Relaxed point defects in RbInO2 (Pbca)

Each is one defect in a periodic cell, named by the atoms that it adds and removes. Nearby atoms may have rearranged, and its site needn't be the most stable one. Unless it was free, the lattice is the bulk crystal's, which may come from another functional.

In in place of one O atom (In33O63Rb32, charge +5), relaxed in r2SCAN:
128
Lattice="12.0954 0 0 0 12.1014 0 0 0 17.0101" pbc="T T T"
O 0.31 1.973 -0.002
O 11.573 9.948 0.015
O 9.412 3.61 0.103
O 6.267 1.974 0.196
In 0.695 8.338 0.243
O 5.373 9.907 0.199
O 3.424 3.57 0.392
Rb 4.607 6.056 0.782
Rb 10.395 0.156 0.898
Rb 10.347 6.036 0.972
In 7.107 9.134 0.995
Rb 4.217 0.18 1.14
In 7.726 3.068 1.112
In 1.63 2.991 1.157
O 0.696 4.727 1.718
O 6.9 4.852 1.697
O 8.179 10.745 1.778
O 0.658 7.877 2.229
Rb 3.559 8.77 2.298
O 6.581 7.986 2.588
O 8.136 1.982 2.832
O 2.014 1.853 2.89
In 7.597 0.055 3.045
Rb 4.756 3.342 3.032
Rb 10.346 9.188 2.957
Rb 10.743 3.246 3.096
In 1.313 6.113 3.085
In 7.432 6.197 3.144
O 3.359 6.1 3.44
In 0.948 0.316 3.562
O 9.417 5.843 3.581
O 11.12 11.903 3.627
O 5.557 11.866 3.749
O 2.25 10.973 4.164
In 4.14 10.695 4.775
O 0.431 5.98 4.938
O 6.469 6.035 4.959
In 4.492 6.502 5.104
O 8.098 0.071 5.176
Rb 7.323 9.019 5.224
Rb 8.008 3.574 5.32
In 10.509 6.259 5.29
Rb 1.852 3.46 5.426
In 10.23 0.281 5.487
O 4.227 8.688 5.456
Rb 1.018 8.831 5.542
In 6.1 0.717 5.593
O 11.321 2.016 5.741
O 5.412 2.56 5.703
O 9.945 8.186 5.782
O 5.047 11.288 6.585
O 10.028 4.983 6.813
O 3.938 5.425 6.754
O 10.985 11.089 6.838
Rb 1.487 0.134 7.262
In 10.731 3.148 7.408
In 4.752 3.611 7.377
Rb 7.653 6.206 7.538
In 10.406 9.216 7.498
In 4.516 9.332 7.496
Rb 1.401 5.946 7.696
O 3.114 2.559 8.013
Rb 7.683 11.783 8.125
O 9.11 2.124 8.174
O 6.2 8.544 8.175
O 12.019 8.263 8.326
O 2.764 9.886 8.256
O 6.287 3.997 8.648
O 0.034 3.682 8.783
O 9.164 9.75 9.019
Rb 4.231 0.196 9.457
In 1.752 2.855 9.537
In 1.433 8.916 9.538
Rb 10.71 0.022 9.588
In 7.759 2.879 9.567
Rb 10.676 5.959 9.611
Rb 4.852 6.201 9.589
In 7.478 8.876 9.79
O 1.193 0.929 9.938
O 6.707 1.232 10.229
O 2.349 7.194 10.184
O 8.24 7.077 10.288
O 6.633 10.164 11.114
O 8.459 3.939 11.194
O 2.262 3.984 11.169
O 1.013 10.028 11.192
Rb 10.453 8.87 11.528
Rb 11.048 2.919 11.716
Rb 4.937 3.021 11.704
In 1.762 5.909 11.69
In 1.488 11.969 11.667
In 7.318 12.031 11.704
In 7.866 5.798 11.84
Rb 4.186 8.906 11.773
O 9.299 0.399 11.968
O 3.387 0.499 12.125
O 5.884 6.205 12.175
O 11.929 6.433 12.224
O 0.25 0.426 13.216
O 2.802 6.316 13.424
O 6.386 0.275 13.505
O 8.953 6.348 13.535
In 10.394 12.006 13.63
Rb 1.925 2.699 13.749
Rb 1.201 8.763 13.708
Rb 7.305 8.8 13.715
Rb 7.89 2.73 13.844
In 4.395 12.033 13.82
In 4.757 5.913 13.855
In 10.922 5.999 13.963
O 9.932 10.031 14.051
O 3.661 10.147 14.234
O 11.535 4.118 14.513
O 5.305 4.046 14.564
O 9.858 1.102 15.212
O 5.366 7.293 15.26
O 3.747 1.079 15.404
O 11.503 7.344 15.62
Rb 1.327 11.789 15.723
Rb 1.727 5.447 15.844
In 4.269 8.941 15.752
In 10.168 9.03 15.793
In 10.845 2.772 15.901
Rb 7.608 5.767 15.913
In 4.747 2.748 16.04
Rb 7.433 11.859 15.976
O 2.614 8.126 16.705
O 8.495 8.337 16.718
